Relaxed structures from a DFT study of the aqueous cleavage of the Si-O bond of C6H18O3Si3 (SMILES C[Si]1(C)O[Si](C)(C)[O:2][Si:1](C)(C)O1, between its mapped atoms) by acid hydrolysis with H3O⁺; 3 further explicit waters

They can include metastable forms and fragments. Learned potentials proposed many of the starting structures.

The reactants' complex (6 C, 27 H, 7 O and 3 Si atoms, charge +1, singlet), relaxed in B3LYP-D4 in a continuum of water:
43
pbc="F F F"
C -1.614 -1.119 2.525
Si 0.013 -0.795 1.717
C 1.456 -1.341 2.737
O 0.06 -1.543 0.222
Si 0.969 -1.139 -1.123
C 0.13 -1.751 -2.649
C 2.692 -1.783 -0.934
O 0.986 0.534 -1.121
Si 1.068 1.58 0.182
C 0.302 3.196 -0.27
C 2.821 1.734 0.753
O 0.15 0.835 1.366
O -2.638 -1.843 -0.608
O -2.939 0.681 -1.034
O -2.459 1.917 1.174
O -1.16 1.432 -2.741
H -1.725 -2.197 2.727
H -2.458 -0.793 1.901
H -1.666 -0.586 3.488
H 2.41 -1.133 2.229
H 1.46 -0.816 3.707
H 1.399 -2.424 2.934
H -0.892 -1.358 -2.745
H 0.081 -2.852 -2.633
H 0.706 -1.45 -3.539
H 3.166 -1.4 -0.017
H 3.311 -1.479 -1.794
H 2.688 -2.884 -0.887
H 0.88 3.672 -1.079
H -0.738 3.082 -0.606
H 0.315 3.872 0.6
H 2.878 2.385 1.641
H 3.444 2.18 -0.039
H 3.245 0.754 1.016
H -1.701 -1.917 -0.324
H -0.316 1.155 -2.324
H -2.693 -2.343 -1.438
H -2.758 1.168 -0.149
H -2.827 -0.326 -0.879
H -3.028 1.585 1.886
H -1.553 1.62 1.407
H -1.225 0.911 -3.557
H -2.239 0.979 -1.723

The products' complex (6 C, 27 H, 7 O and 3 Si atoms, charge +1, singlet), relaxed in B3LYP-D4 in a continuum of water:
43
pbc="F F F"
C -2.957 -1.763 0.168
Si -1.797 -0.35 -0.113
C -2.514 0.99 -1.168
O -1.328 0.245 1.349
Si -0.285 1.289 2.091
C -1.067 2.959 2.256
C 0.233 0.527 3.698
O 1.038 1.506 1.093
Si 0.899 -1.845 -0.429
C 0.533 -2.807 1.106
C 1.366 -2.863 -1.901
O -0.409 -0.898 -0.88
O 0.581 0.928 -2.653
O 3.092 0.203 -2.511
O 2.124 -0.773 -0.05
O 0.728 2.914 -1.171
H -2.499 -2.54 0.799
H -3.244 -2.222 -0.793
H -3.875 -1.41 0.665
H -2.752 0.615 -2.177
H -1.817 1.836 -1.268
H -3.445 1.367 -0.715
H -0.373 3.675 2.725
H -1.355 3.354 1.268
H -1.974 2.902 2.879
H -0.642 0.353 4.345
H 0.933 1.187 4.236
H 0.731 -0.441 3.528
H 0.29 -2.145 1.95
H 1.413 -3.408 1.382
H -0.315 -3.492 0.947
H 0.55 -3.556 -2.161
H 1.562 -2.222 -2.776
H 2.272 -3.456 -1.696
H 0.144 0.226 -2.093
H 1.553 0.659 -2.734
H 0.593 1.815 -2.052
H 3.418 -0.483 -3.117
H 3.732 0.931 -2.572
H 1.507 0.704 0.758
H 2.613 -0.404 -0.818
H 0.84 2.473 -0.283
H -0.097 3.421 -1.113

An intermediate (6 C, 27 H, 7 O and 3 Si atoms, charge +1, singlet), relaxed in B3LYP-D4 in a continuum of water:
43
pbc="F F F"
C -2.864 -0.651 1.041
Si -2.164 -0.355 -0.644
C -3.246 -0.891 -2.038
O -1.731 1.226 -0.817
Si -0.404 2.015 -0.208
C 0.443 2.935 -1.568
C -0.892 3.075 1.224
O 0.565 0.786 0.365
Si 1.184 -0.636 -0.23
C 1.219 -2.07 0.951
C 1.661 -0.719 -2.027
O -0.69 -1.188 -0.765
O -0.813 -3.583 -1.793
O 0.725 0.676 3.203
O 3.366 0.177 2.827
O 2.989 -0.11 0.282
H -2.148 -0.335 1.817
H -3.8 -0.085 1.183
H -3.083 -1.721 1.189
H -2.756 -0.712 -3.008
H -3.478 -1.966 -1.957
H -4.198 -0.336 -2.019
H -0.22 3.716 -1.975
H 1.357 3.425 -1.193
H 0.724 2.259 -2.39
H -0.007 3.537 1.691
H -1.422 2.485 1.989
H -1.561 3.884 0.887
H 2.156 -2.147 1.519
H 0.381 -1.982 1.658
H 1.076 -3.007 0.39
H 2.684 -0.367 -2.222
H 1.586 -1.764 -2.369
H 0.959 -0.129 -2.633
H -0.055 -4.118 -1.508
H -0.721 -2.112 -1.173
H -0.757 -3.569 -2.762
H 0.565 0.776 2.242
H 0.479 1.531 3.587
H 3.177 0.027 1.277
H 2.446 0.417 3.11
H 3.351 0.664 -0.182
H 3.917 0.942 3.05

An intermediate (6 C, 27 H, 7 O and 3 Si atoms, charge +1, singlet), relaxed in B3LYP-D4 in a continuum of water:
43
pbc="F F F"
C -1.522 -3.106 0.369
Si -0.084 -2.097 -0.205
C 1.519 -3.017 -0.22
O -0.385 -1.483 -1.717
Si -0.693 0.075 -2.156
C -0.198 0.374 -3.907
C -2.443 0.523 -1.761
O 0.333 0.98 -1.151
Si 0.887 0.671 0.78
C 2.658 0.64 0.21
C -0.057 2.204 1.24
O 0.022 -0.748 0.765
O 1.218 3.232 -2.125
O -0.513 0.292 4.345
O 1.413 0.384 2.628
O -2.283 -0.355 2.401
H -1.373 -3.446 1.406
H -1.639 -3.997 -0.27
H -2.456 -2.525 0.323
H 2.342 -2.374 -0.57
H 1.455 -3.891 -0.888
H 1.766 -3.378 0.792
H -0.342 1.433 -4.175
H -0.815 -0.236 -4.587
H 0.861 0.114 -4.068
H -2.631 1.587 -1.977
H -2.657 0.344 -0.695
H -3.145 -0.079 -2.361
H 2.94 1.648 -0.137
H 2.771 -0.042 -0.644
H 3.361 0.341 1
H -0.03 2.431 2.314
H -1.107 2.097 0.926
H 0.36 3.065 0.694
H 1.325 3.882 -1.412
H -1.566 -0.557 1.766
H 2.102 3.145 -2.517
H -0.715 1.164 4.719
H -1.271 0.076 3.742
H 1.983 -0.386 2.795
H 0.671 0.361 3.333
H -2.754 -1.194 2.521
H 0.693 1.847 -1.524
